Relaxed structures: Y6InBiO2

In Y6InBiO2, a fraction x of the O atoms was replaced by C. Every composition used one cell of 10 atoms with 2 of these sites, and the atoms and the lattice relaxed.

Y6InBiO2 (Fm-3m), relaxed in BEEF-vdW (VASP):
{"group": "Fm-3m", "cell": {"a": 9.64}, "sites": [["Bi", "4a", 0, 0, 0], ["In", "4b", 0, 0, 0.5], ["O", "8c", 0.25, 0.25, 0.25], ["Y", "24d", 0, 0.25, 0.25]]}

Y6InBiO2 (Fm-3m), relaxed in SCAN (VASP):
{"group": "Fm-3m", "cell": {"a": 9.551}, "sites": [["Bi", "4a", 0, 0, 0], ["In", "4b", 0, 0, 0.5], ["O", "8c", 0.25, 0.25, 0.25], ["Y", "24d", 0, 0.25, 0.25]]}

Y6InBiO2 (Fm-3m), relaxed in HSE12 (our DFT code):
{"group": "Fm-3m", "cell": {"a": 9.544}, "sites": [["Bi", "4a", 0, 0, 0], ["In", "4b", 0, 0, 0.5], ["O", "8c", 0.25, 0.25, 0.25], ["Y", "24d", 0, 0.25, 0.25]]}

Y6InBiCO (F-43m), relaxed in PBEsol (our DFT code):
{"group": "F-43m", "cell": {"a": 9.586}, "sites": [["Bi", "4a", 0, 0, 0], ["C", "4c", 0.25, 0.25, 0.25], ["In", "4b", 0, 0, 0.5], ["O", "4d", 0.25, 0.25, 0.75], ["Y", "24g", 0.0014, 0.25, 0.25]]}

Y6InBiCO (F-43m), relaxed in BEEF-vdW (VASP):
{"group": "F-43m", "cell": {"a": 9.731}, "sites": [["Bi", "4a", 0, 0, 0], ["C", "4c", 0.25, 0.25, 0.25], ["In", "4b", 0, 0, 0.5], ["O", "4d", 0.25, 0.25, 0.75], ["Y", "24g", 0.0023, 0.25, 0.25]]}

Y6InBiCO (F-43m), relaxed in SCAN (VASP):
{"group": "F-43m", "cell": {"a": 9.664}, "sites": [["Bi", "4a", 0, 0, 0], ["C", "4c", 0.25, 0.25, 0.25], ["In", "4b", 0, 0, 0.5], ["O", "4d", 0.25, 0.25, 0.75], ["Y", "24g", 0.0018, 0.25, 0.25]]}

Y6InBiCO (F-43m), relaxed in HSE06 (our DFT code):
{"group": "F-43m", "cell": {"a": 9.674}, "sites": [["Bi", "4a", 0, 0, 0], ["C", "4c", 0.25, 0.25, 0.25], ["In", "4b", 0, 0, 0.5], ["O", "4d", 0.25, 0.25, 0.75], ["Y", "24g", 0.0023, 0.25, 0.25]]}

Y6InBiCO (F-43m), relaxed in HSE12 (our DFT code):
{"group": "F-43m", "cell": {"a": 9.665}, "sites": [["Bi", "4a", 0, 0, 0], ["C", "4d", 0.25, 0.25, 0.75], ["In", "4b", 0, 0, 0.5], ["O", "4c", 0.25, 0.25, 0.25], ["Y", "24g", 0.0024, 0.25, 0.75]]}

Y6InBiCO (F-43m), relaxed in LDA (CP2K):
{"group": "F-43m", "cell": {"a": 9.479}, "sites": [["Bi", "4a", 0, 0, 0], ["C", "4c", 0.25, 0.25, 0.25], ["In", "4b", 0, 0, 0.5], ["O", "4d", 0.25, 0.25, 0.75], ["Y", "24g", 0.001, 0.25, 0.25]]}

Y6InBiC2 (Fm-3m), relaxed in PBEsol (our DFT code):
{"group": "Fm-3m", "cell": {"a": 9.711}, "sites": [["Bi", "4a", 0, 0, 0], ["C", "8c", 0.25, 0.25, 0.25], ["In", "4b", 0, 0, 0.5], ["Y", "24d", 0, 0.25, 0.25]]}

Y6InBiC2 (Fm-3m), relaxed in BEEF-vdW (VASP):
{"group": "Fm-3m", "cell": {"a": 9.835}, "sites": [["Bi", "4a", 0, 0, 0], ["C", "8c", 0.25, 0.25, 0.25], ["In", "4b", 0, 0, 0.5], ["Y", "24d", 0, 0.25, 0.25]]}

Y6InBiC2 (Fm-3m), relaxed in SCAN (VASP):
{"group": "Fm-3m", "cell": {"a": 9.799}, "sites": [["Bi", "4a", 0, 0, 0], ["C", "8c", 0.25, 0.25, 0.25], ["In", "4b", 0, 0, 0.5], ["Y", "24d", 0, 0.25, 0.25]]}

Y6InBiC2 (Fm-3m), relaxed in HSE06 (our DFT code):
{"group": "Fm-3m", "cell": {"a": 9.801}, "sites": [["Bi", "4a", 0, 0, 0], ["C", "8c", 0.25, 0.25, 0.25], ["In", "4b", 0, 0, 0.5], ["Y", "24d", 0, 0.25, 0.25]]}

Y6InBiC2 (Fm-3m), relaxed in HSE12 (our DFT code):
{"group": "Fm-3m", "cell": {"a": 9.796}, "sites": [["Bi", "4a", 0, 0, 0], ["C", "8c", 0.25, 0.25, 0.25], ["In", "4b", 0, 0, 0.5], ["Y", "24d", 0, 0.25, 0.25]]}

Y6InBiC2 (Fm-3m), relaxed in LDA (CP2K):
{"group": "Fm-3m", "cell": {"a": 9.61}, "sites": [["Bi", "4a", 0, 0, 0], ["C", "8c", 0.25, 0.25, 0.25], ["In", "4b", 0, 0, 0.5], ["Y", "24d", 0, 0.25, 0.25]]}
